Relaxed structures from a DFT study of O on N's site at the threading mixed (a+c) dislocation in GaN (P63mc)

They can include metastable forms and reference structures, such as a clean host or a free molecule. Learned potentials proposed many of the starting structures, and made any amorphous part.

The defect in the dipole's cell (Ga336N335O, charge -1), relaxed in r2SCAN:
672
Lattice="19.2073 -19.3712 2.4399 18.9034 19.3712 -3.2153 0 0 10.3674" pbc="T T T"
N 16.969 11.99 -1.86
N 21.722 9.214 -1.77
N 20.18 11.983 -1.751
N 23.345 11.993 -1.786
N 15.499 14.841 -1.795
N 18.741 14.77 -1.65
Ga 13.686 10.152 -1.551
N 21.929 14.762 -1.63
Ga 28.05 7.469 -1.48
Ga 26.457 10.167 -1.359
N 20.628 17.538 -1.426
N 17.453 17.577 -1.435
Ga 16.902 10.113 -1.272
Ga 15.349 12.941 -1.309
Ga 24.925 7.424 -1.19
Ga 23.308 10.157 -1.171
Ga 24.943 12.916 -1.178
Ga 26.636 4.715 -1.117
Ga 18.556 7.347 -1.137
Ga 21.767 7.388 -1.081
Ga 20.122 10.131 -1.143
Ga 18.581 12.898 -1.121
Ga 21.781 12.906 -1.083
Ga 17.163 15.698 -0.992
Ga 20.345 4.613 -0.911
Ga 23.523 4.649 -0.937
Ga 20.366 15.671 -0.932
Ga 28.589 2.094 -0.816
Ga 25.45 1.917 -0.702
Ga 19.081 18.452 -0.708
Ga 35.311 0.984 -0.644
Ga 32.168 1.274 -0.642
Ga 19.139 1.824 -0.622
Ga 22.298 1.868 -0.636
Ga 30.294 -0.526 -0.518
Ga 27.34 -0.803 -0.371
Ga 24.21 -0.889 -0.34
N 7.067 4.638 -0.285
N 32.58 4.807 -0.339
Ga 12.846 0.544 -0.13
Ga 34.171 3.788 -0.103
N 10.338 4.573 -0.122
N 8.855 7.392 -0.07
Ga 9.875 0.841 0.026
Ga 6.723 0.911 0.037
N 31.334 -4.411 0.148
Ga 3.557 0.918 0.051
N 10.522 10.2 0.092
Ga 29.475 -3.579 0.183
N 12.116 7.318 0.214
Ga 16.792 -3.79 0.32
Ga 5.436 3.694 0.261
Ga 8.645 3.664 0.325
N 29.587 4.807 0.339
N 13.704 4.408 0.392
Ga 7.207 6.467 0.448
N 13.732 10.162 0.421
Ga 11.917 3.579 0.545
N 28.003 7.47 0.462
Ga 10.425 6.411 0.632
N 15.337 7.272 0.59
N 26.417 10.182 0.586
Ga 31.285 -6.312 0.737
N 12.206 -4.759 0.736
N 16.928 10.116 0.694
N 15.388 12.96 0.659
Ga 15.401 -6.571 0.843
Ga 31.223 4.058 0.772
N 26.616 4.691 0.826
N 18.576 7.326 0.826
N 24.907 7.418 0.755
N 20.126 10.133 0.814
N 23.289 10.166 0.779
N 18.584 12.917 0.839
N 24.901 12.945 0.772
N 10.646 -7.423 0.896
N 17.141 4.498 0.933
Ga 29.627 6.616 0.947
N 21.772 7.375 0.874
Ga 12.083 9.199 0.862
N 21.759 12.928 0.871
N 33.483 -1.654 1.016
N 20.374 4.58 1.049
N 23.535 4.625 1.014
Ga 13.673 6.284 1.012
N 17.155 15.732 0.969
N 20.335 15.706 1.025
Ga 13.851 -9.246 1.089
N 28.629 2.02 1.13
Ga 28.028 9.278 1.083
Ga 13.71 12.032 1.079
N 7.556 -7.386 1.245
Ga 13.848 -4.036 1.193
Ga 15.285 9.162 1.19
N 19.04 18.495 1.246
Ga 12.28 -6.568 1.346
N 9.225 -4.662 1.273
Ga 33.121 -3.555 1.258
N 35.335 1.04 1.318
N 32.203 1.358 1.292
N 19.168 1.778 1.336
N 22.329 1.836 1.32
N 25.481 1.883 1.253
Ga 26.515 6.535 1.331
N 30.29 -0.548 1.397
N 16.012 1.628 1.357
Ga 28.215 3.849 1.443
Ga 16.958 6.394 1.407
Ga 18.518 9.195 1.408
Ga 24.887 9.25 1.352
Ga 16.944 11.974 1.357
Ga 23.346 11.992 1.448
Ga 15.483 14.791 1.411
Ga 10.695 -9.221 1.518
N 6.162 -4.608 1.5
Ga 23.381 6.481 1.525
Ga 21.724 9.225 1.461
Ga 20.164 11.975 1.475
N 11.194 -1.982 1.564
N 24.231 -0.921 1.614
N 27.351 -0.839 1.575
Ga 15.615 3.504 1.596
Ga 20.197 6.449 1.552
Ga 18.716 14.745 1.572
Ga 21.909 14.746 1.599
N 8.051 -1.85 1.684
N 14.754 -1.375 1.702
N 17.9 -1.06 1.722
N 21.076 -0.964 1.655
Ga 35.142 -0.849 1.748
Ga 18.818 3.652 1.746
Ga 25.145 3.74 1.681
Ga 9.165 -6.497 1.79
N 4.892 -1.832 1.762
N 12.829 0.57 1.801
Ga 22.004 3.7 1.768
N 34.147 3.876 1.827
Ga 17.427 17.537 1.789
Ga 20.599 17.513 1.8
Ga 10.83 -3.818 1.855
N 23.02 -3.711 1.929
N 26.211 -3.673 1.947
Ga 32.11 -0.581 1.863
N 19.87 -3.748 2.017
N 3.582 0.943 2.007
N 6.746 0.938 1.992
N 9.887 0.88 1.978
Ga 23.958 0.951 2.033
Ga 27.129 1.036 1.961
Ga 30.301 1.412 1.97
N 23.059 -14.726 2.123
Ga 7.765 -3.707 2.138
N 29.432 -3.541 2.101
Ga 17.668 0.829 2.107
Ga 20.802 0.911 2.074
Ga 33.831 2.024 2.117
N 19.893 -14.719 2.195
N 24.822 -11.972 2.248
N 21.622 -6.487 2.183
N 24.812 -6.463 2.155
N 5.459 3.717 2.219
N 21.627 -11.979 2.271
N 23.267 -9.227 2.255
N 26.483 -9.204 2.309
N 28.054 -6.41 2.297
N 16.769 -3.88 2.257
Ga 4.632 -3.692 2.258
Ga 25.866 -1.795 2.346
Ga 29.008 -1.682 2.298
Ga 14.651 0.578 2.25
N 8.672 3.696 2.287
N 16.78 -14.647 2.396
N 18.476 -11.961 2.441
N 20.095 -9.243 2.362
N 18.476 -6.532 2.376
Ga 19.551 -1.882 2.436
Ga 22.708 -1.84 2.37
Ga 12.868 -1.389 2.405
Ga 9.698 -1.001 2.385
N 7.226 6.485 2.409
Ga 19.591 -18.45 2.525
Ga 16.387 -2.032 2.534
Ga 3.343 -0.924 2.491
Ga 6.515 -0.93 2.452
N 11.943 3.592 2.5
N 16.944 -9.245 2.63
Ga 24.654 -4.586 2.644
N 31.109 3.76 2.589
N 10.459 6.428 2.599
Ga 21.469 -15.685 2.726
N 31.358 -6.321 2.71
Ga 21.486 -4.621 2.682
Ga 27.902 -4.502 2.744
Ga 11.554 1.702 2.707
Ga 2.033 1.846 2.735
Ga 5.202 1.849 2.71
Ga 8.377 1.818 2.721
Ga 18.333 -15.674 2.844
N 15.343 -11.918 2.771
Ga 23.237 -7.371 2.835
N 15.343 -6.554 2.782
N 12.119 9.192 2.835
Ga 20.063 -12.917 2.946
Ga 23.22 -12.909 2.852
Ga 21.698 -10.152 2.938
Ga 24.874 -10.127 2.905
Ga 26.442 -7.33 2.883
Ga 18.387 -4.677 2.86
Ga 7.092 4.613 2.937
Ga 32.695 4.712 2.92
N 29.569 6.521 2.882
Ga 28.084 -10.116 3.028
N 13.793 -9.229 3.029
Ga 20.091 -7.405 2.952
N 13.727 -3.778 3.015
N 13.739 6.297 2.99
N 27.982 9.236 3.024
Ga 18.557 -10.155 3.127
Ga 29.68 -7.278 3.132
Ga 10.352 4.531 3.092
Ga 8.848 7.377 3.147
N 13.73 12.053 3.051
Ga 16.943 -12.874 3.193
N 12.212 -11.882 3.236
Ga 16.973 -7.429 3.244
N 33.154 -3.528 3.224
N 15.319 9.164 3.161
N 12.216 -6.521 3.286
Ga 15.318 -4.715 3.337
N 26.464 6.49 3.274
N 24.862 9.232 3.299
Ga 10.489 10.189 3.304
N 16.97 11.987 3.324
Ga 31.434 -4.473 3.393
N 28.133 3.765 3.378
N 16.989 6.374 3.373
Ga 12.081 7.295 3.424
N 18.537 9.191 3.369
N 21.721 9.215 3.414
N 20.179 11.985 3.433
N 23.345 11.994 3.398
N 15.508 14.83 3.381
Ga 15.422 -10.126 3.465
N 10.642 -9.2 3.459
N 15.551 3.515 3.535
N 20.192 6.426 3.509
N 23.351 6.451 3.476
N 18.739 14.774 3.534
Ga 13.843 -12.78 3.633
N 25.085 3.688 3.629
Ga 13.764 4.42 3.637
Ga 29.762 4.722 3.598
Ga 13.685 10.152 3.632
N 21.928 14.764 3.554
Ga 13.844 -7.433 3.684
N 9.107 -6.461 3.733
N 35.104 -0.811 3.701
N 18.78 3.62 3.705
N 21.959 3.658 3.722
Ga 28.063 7.441 3.706
N 10.735 -3.738 3.79
N 32.098 -0.542 3.807
Ga 15.302 7.284 3.801
Ga 26.461 10.159 3.826
N 20.621 17.542 3.758
N 17.434 17.589 3.751
Ga 12.273 -10.092 3.894
N 27.059 0.98 3.919
N 30.224 1.31 3.891
Ga 16.903 10.111 3.912
Ga 15.352 12.933 3.875
Ga 12.352 -4.72 3.982
N 20.748 0.861 4.027
N 23.895 0.898 3.988
Ga 18.555 7.347 4.047
Ga 24.926 7.424 3.994
Ga 20.122 10.132 4.041
Ga 23.308 10.158 4.012
Ga 24.944 12.913 4.006
Ga 10.712 -7.408 4.142
N 7.701 -3.659 4.084
N 17.619 0.788 4.056
N 33.823 2.104 4.065
Ga 17.093 4.552 4.147
Ga 26.634 4.719 4.071
Ga 21.766 7.388 4.103
Ga 18.581 12.9 4.062
Ga 21.78 12.907 4.101
N 4.584 -3.653 4.21
Ga 33.462 -1.739 4.205
N 14.615 0.549 4.183
Ga 23.52 4.65 4.247
Ga 17.161 15.703 4.193
N 22.656 -1.892 4.324
N 25.818 -1.849 4.302
N 28.954 -1.758 4.26
N 12.817 -1.322 4.34
N 9.639 -0.953 4.344
Ga 20.344 4.613 4.273
Ga 20.364 15.674 4.253
N 19.499 -1.937 4.39
N 3.294 -0.883 4.446
N 6.457 -0.885 4.407
Ga 28.563 2.08 4.368
N 19.615 -18.417 4.482
Ga 7.581 -7.386 4.487
Ga 9.255 -4.687 4.517
N 16.385 -2.111 4.485
Ga 35.302 0.978 4.546
Ga 32.127 1.333 4.473
Ga 22.295 1.867 4.547
Ga 25.443 1.915 4.477
Ga 19.072 18.455 4.476
N 21.433 -4.664 4.633
N 24.623 -4.624 4.603
Ga 30.316 -0.541 4.604
Ga 15.985 1.718 4.578
Ga 19.138 1.824 4.561
N 21.487 -15.662 4.679
Ga 6.155 -4.623 4.736
N 27.886 -4.564 4.709
N 11.491 1.78 4.665
N 1.982 1.887 4.69
N 5.156 1.888 4.666
N 8.334 1.863 4.678
N 18.341 -15.64 4.792
N 23.227 -12.893 4.806
N 23.212 -7.39 4.789
N 26.439 -7.351 4.846
N 18.308 -4.737 4.804
Ga 11.144 -2.067 4.798
Ga 24.21 -0.89 4.842
Ga 27.343 -0.808 4.804
N 20.054 -12.9 4.895
N 21.68 -10.151 4.888
N 24.875 -10.126 4.862
N 20.042 -7.427 4.898
Ga 8.021 -1.882 4.911
Ga 14.728 -1.282 4.94
Ga 17.879 -0.993 4.944
Ga 21.053 -0.924 4.882
N 7.068 4.638 4.899
N 32.581 4.802 4.854
N 28.105 -10.118 4.994
Ga 4.863 -1.854 4.99
N 16.914 -12.853 5.133
N 18.519 -10.156 5.071
N 29.714 -7.297 5.105
Ga 12.846 0.544 5.054
Ga 34.179 3.81 5.066
N 10.338 4.573 5.062
N 8.855 7.392 5.114
Ga 18.077 -17.503 5.244
N 16.901 -7.462 5.186
Ga 19.858 -3.706 5.25
Ga 23.001 -3.678 5.157
Ga 26.198 -3.64 5.172
Ga 9.874 0.842 5.21
Ga 3.556 0.918 5.236
Ga 6.723 0.912 5.221
N 15.198 -4.807 5.275
N 31.318 -4.412 5.318
Ga 29.455 -3.567 5.35
N 10.523 10.201 5.276
Ga 19.952 -14.754 5.43
Ga 23.1 -14.753 5.352
N 15.364 -10.147 5.405
Ga 21.623 -6.459 5.416
Ga 24.798 -6.434 5.381
Ga 5.436 3.694 5.445
N 12.116 7.318 5.398
Ga 21.661 -11.989 5.504
Ga 24.836 -11.979 5.474
Ga 23.276 -9.215 5.485
Ga 26.473 -9.195 5.532
Ga 28.019 -6.384 5.516
Ga 16.79 -3.793 5.504
Ga 8.645 3.664 5.509
Ga 16.863 -14.701 5.632
N 13.778 -12.824 5.565
Ga 20.123 -9.233 5.599
N 13.767 -7.472 5.624
Ga 18.497 -6.502 5.617
N 13.703 4.408 5.576
N 29.703 4.686 5.555
Ga 7.207 6.467 5.632
N 28.031 7.43 5.645
N 13.733 10.16 5.604
Ga 18.532 -11.98 5.68
Ga 11.917 3.579 5.729
N 12.209 -10.131 5.832
Ga 10.425 6.411 5.816
N 15.337 7.272 5.774
N 26.428 10.168 5.77
N 15.39 12.961 5.844
Ga 16.991 -9.254 5.872
Ga 31.28 -6.309 5.915
N 12.205 -4.765 5.919
Ga 31.322 3.783 5.948
N 24.917 7.411 5.941
N 16.929 10.116 5.878
Ga 15.415 -11.955 6.018
Ga 15.399 -6.577 6.028
N 26.634 4.68 6.013
N 18.577 7.326 6.01
Ga 12.083 9.199 6.046
N 20.127 10.133 5.998
N 23.294 10.163 5.963
N 18.585 12.916 6.022
N 24.905 12.939 5.955
N 10.647 -7.433 6.081
N 17.142 4.498 6.117
Ga 29.663 6.535 6.093
N 21.775 7.374 6.058
N 21.761 12.926 6.055
N 33.473 -1.674 6.178
N 20.375 4.58 6.233
N 23.539 4.624 6.199
Ga 13.673 6.284 6.196
N 17.159 15.733 6.153
N 20.338 15.706 6.208
Ga 13.849 -9.259 6.273
N 31.953 1.928 6.322
N 28.609 1.977 6.325
Ga 28.04 9.25 6.258
Ga 13.714 12.028 6.263
N 7.557 -7.391 6.43
Ga 13.846 -4.043 6.377
Ga 33.12 -3.605 6.414
N 25.471 1.881 6.435
Ga 15.286 9.161 6.374
N 19.044 18.497 6.43
Ga 12.286 -11.923 6.48
Ga 12.279 -6.575 6.53
N 9.225 -4.665 6.457
N 35.257 1.057 6.513
N 16.011 1.628 6.541
N 19.167 1.778 6.52
N 22.325 1.836 6.503
Ga 26.529 6.525 6.514
Ga 24.892 9.245 6.535
Ga 16.946 11.973 6.542
N 30.33 -0.561 6.553
Ga 28.242 3.824 6.599
Ga 16.959 6.393 6.591
Ga 18.519 9.194 6.592
Ga 21.726 9.224 6.644
Ga 23.348 11.989 6.631
Ga 15.489 14.792 6.602
Ga 10.699 -9.234 6.702
N 6.162 -4.609 6.684
N 11.194 -1.984 6.748
Ga 20.199 6.449 6.735
Ga 23.385 6.48 6.708
Ga 20.166 11.975 6.659
N 21.076 -0.963 6.839
N 24.231 -0.921 6.797
N 27.349 -0.836 6.755
Ga 15.615 3.504 6.78
Ga 18.719 14.744 6.755
Ga 21.91 14.745 6.783
N 8.05 -1.851 6.868
N 4.889 -1.832 6.946
N 14.754 -1.373 6.887
N 17.9 -1.059 6.906
Ga 35.118 -0.842 6.936
Ga 18.819 3.652 6.93
Ga 25.152 3.738 6.862
Ga 9.167 -6.502 6.973
Ga 10.83 -3.821 7.038
N 12.828 0.569 6.984
Ga 22.007 3.7 6.951
N 34.124 3.917 7.025
Ga 17.436 17.536 6.973
Ga 20.602 17.513 6.985
N 23.018 -3.711 7.113
N 26.208 -3.674 7.131
Ga 32.034 -0.923 7.136
Ga 30.259 1.308 7.131
N 18.024 -17.456 7.202
N 19.869 -3.748 7.2
N 3.573 0.944 7.192
N 6.743 0.938 7.176
N 9.886 0.879 7.161
Ga 23.952 0.951 7.217
Ga 27.105 1.034 7.152
N 23.061 -14.726 7.307
N 24.812 -6.463 7.338
Ga 7.766 -3.708 7.322
N 29.414 -3.518 7.263
Ga 17.667 0.829 7.29
Ga 20.8 0.912 7.258
Ga 33.743 2.07 7.28
N 19.897 -14.719 7.379
N 24.822 -11.971 7.432
N 23.267 -9.227 7.439
N 21.622 -6.486 7.367
N 16.768 -3.88 7.441
Ga 4.632 -3.692 7.442
Ga 14.65 0.578 7.434
N 5.457 3.717 7.403
N 21.628 -11.979 7.455
N 20.095 -9.242 7.545
N 26.484 -9.202 7.493
N 28.056 -6.405 7.481
Ga 25.862 -1.797 7.529
Ga 28.976 -1.68 7.487
N 8.671 3.696 7.471
N 16.794 -14.641 7.577
N 18.479 -11.959 7.624
N 18.475 -6.532 7.56
Ga 19.551 -1.882 7.62
Ga 22.708 -1.84 7.553
Ga 12.869 -1.391 7.588
Ga 9.698 -1.002 7.568
Ga 6.514 -0.931 7.635
N 7.226 6.485 7.592
Ga 19.589 -18.452 7.71
Ga 16.387 -2.032 7.717
Ga 3.339 -0.924 7.675
N 11.943 3.591 7.684
N 16.943 -9.245 7.814
Ga 24.653 -4.586 7.828
O 31.099 4.03 7.841
N 10.459 6.428 7.783
Ga 21.47 -15.686 7.909
N 31.363 -6.321 7.894
Ga 21.485 -4.621 7.865
Ga 27.906 -4.496 7.927
Ga 11.554 1.701 7.89
Ga 2.021 1.846 7.918
Ga 5.198 1.849 7.894
Ga 8.375 1.817 7.904
Ga 18.337 -15.675 8.024
Ga 23.221 -12.908 8.035
N 15.343 -11.919 7.958
Ga 23.237 -7.371 8.019
N 15.341 -6.555 7.966
Ga 18.387 -4.677 8.043
N 29.562 6.572 8.037
N 12.119 9.192 8.019
Ga 20.063 -12.916 8.13
Ga 21.698 -10.152 8.121
Ga 24.875 -10.126 8.089
Ga 20.09 -7.405 8.135
Ga 26.443 -7.328 8.066
Ga 7.09 4.612 8.121
Ga 32.748 4.821 8.114
Ga 28.084 -10.115 8.212
N 13.789 -9.232 8.213
N 13.726 -3.779 8.197
N 13.739 6.297 8.173
N 27.979 9.252 8.201
N 13.732 12.052 8.234
Ga 18.557 -10.153 8.309
Ga 29.681 -7.276 8.316
Ga 10.351 4.53 8.275
Ga 8.848 7.378 8.331
N 15.319 9.164 8.345
Ga 16.944 -12.87 8.375
N 12.213 -11.891 8.415
Ga 16.972 -7.429 8.427
N 33.166 -3.524 8.393
N 12.214 -6.523 8.469
Ga 15.317 -4.715 8.52
N 28.15 3.762 8.538
N 26.469 6.49 8.459
N 24.863 9.231 8.482
Ga 10.49 10.19 8.488
Ga 15.42 -10.128 8.645
N 10.643 -9.206 8.642
Ga 31.474 -4.49 8.602
N 16.99 6.374 8.557
Ga 12.081 7.295 8.608
N 18.537 9.191 8.553
N 15.552 3.515 8.719
N 20.193 6.426 8.692
N 23.352 6.449 8.659
Ga 13.836 -12.805 8.796
N 25.091 3.687 8.81
Ga 13.765 4.42 8.821
Ga 29.667 4.84 8.799
Ga 13.842 -7.436 8.867
N 9.108 -6.464 8.915
N 35.112 -0.807 8.884
N 18.781 3.62 8.888
N 21.962 3.658 8.905
N 10.734 -3.739 8.973
N 32.089 -0.593 8.987
Ga 15.303 7.284 8.985
Ga 12.271 -10.104 9.075
N 27.077 0.991 9.109
N 30.282 1.349 9.073
Ga 12.351 -4.722 9.165
N 17.62 0.789 9.24
N 20.751 0.862 9.211
N 23.901 0.9 9.173
N 33.801 2.099 9.231
Ga 10.712 -7.414 9.325
N 7.701 -3.661 9.267
Ga 17.094 4.552 9.33
N 4.586 -3.655 9.393
N 28.951 -1.739 9.434
Ga 33.5 -1.742 9.438
N 14.615 0.55 9.367
N 22.657 -1.891 9.507
N 25.819 -1.845 9.484
N 12.818 -1.323 9.524
N 9.639 -0.953 9.527
N 19.5 -1.936 9.574
N 3.296 -0.883 9.629
N 6.458 -0.886 9.591
N 19.589 -18.412 9.669
Ga 7.586 -7.395 9.668
Ga 9.255 -4.69 9.7
N 16.386 -2.11 9.668
N 21.435 -4.663 9.817
N 24.627 -4.622 9.787
Ga 15.985 1.718 9.761
N 11.491 1.779 9.848
N 5.157 1.888 9.849
N 21.481 -15.662 9.863
Ga 6.157 -4.627 9.919
N 27.898 -4.557 9.895
N 1.983 1.887 9.872
N 8.335 1.863 9.861
N 18.327 -15.637 9.975
N 23.227 -12.894 9.989
N 24.876 -10.126 10.046
N 23.214 -7.389 9.973
N 26.441 -7.349 10.029
N 18.31 -4.734 9.987
Ga 11.145 -2.068 9.981
N 20.053 -12.901 10.079
N 21.681 -10.151 10.072
N 20.043 -7.425 10.082
Ga 8.022 -1.883 10.095
Ga 14.729 -1.282 10.124
Ga 17.88 -0.991 10.128
Ga 21.054 -0.924 10.066
N 28.105 -10.118 10.177
Ga 4.865 -1.855 10.174
N 16.914 -12.844 10.318
N 18.52 -10.152 10.254
N 29.717 -7.295 10.289
Ga 23.004 -3.677 10.341
Ga 18.045 -17.497 10.427
N 16.904 -7.454 10.369
Ga 19.86 -3.704 10.434
Ga 26.203 -3.638 10.356
Ga 23.097 -14.753 10.536
N 15.199 -4.801 10.458
Ga 19.945 -14.755 10.613
N 15.368 -10.126 10.586
Ga 21.625 -6.458 10.599
Ga 24.799 -6.433 10.565
N 13.776 -12.766 10.74
Ga 21.661 -11.99 10.688
Ga 24.836 -11.979 10.657
Ga 23.276 -9.215 10.669
Ga 26.473 -9.194 10.715
Ga 28.021 -6.384 10.7
Ga 16.863 -14.688 10.822
Ga 20.125 -9.231 10.783
N 13.768 -7.462 10.807
Ga 18.5 -6.498 10.801
Ga 18.534 -11.975 10.864
N 12.208 -10.108 11.015
Ga 16.997 -9.245 11.056
Ga 15.425 -11.926 11.196
Ga 12.279 -11.89 11.663
N 18.025 -17.451 12.379
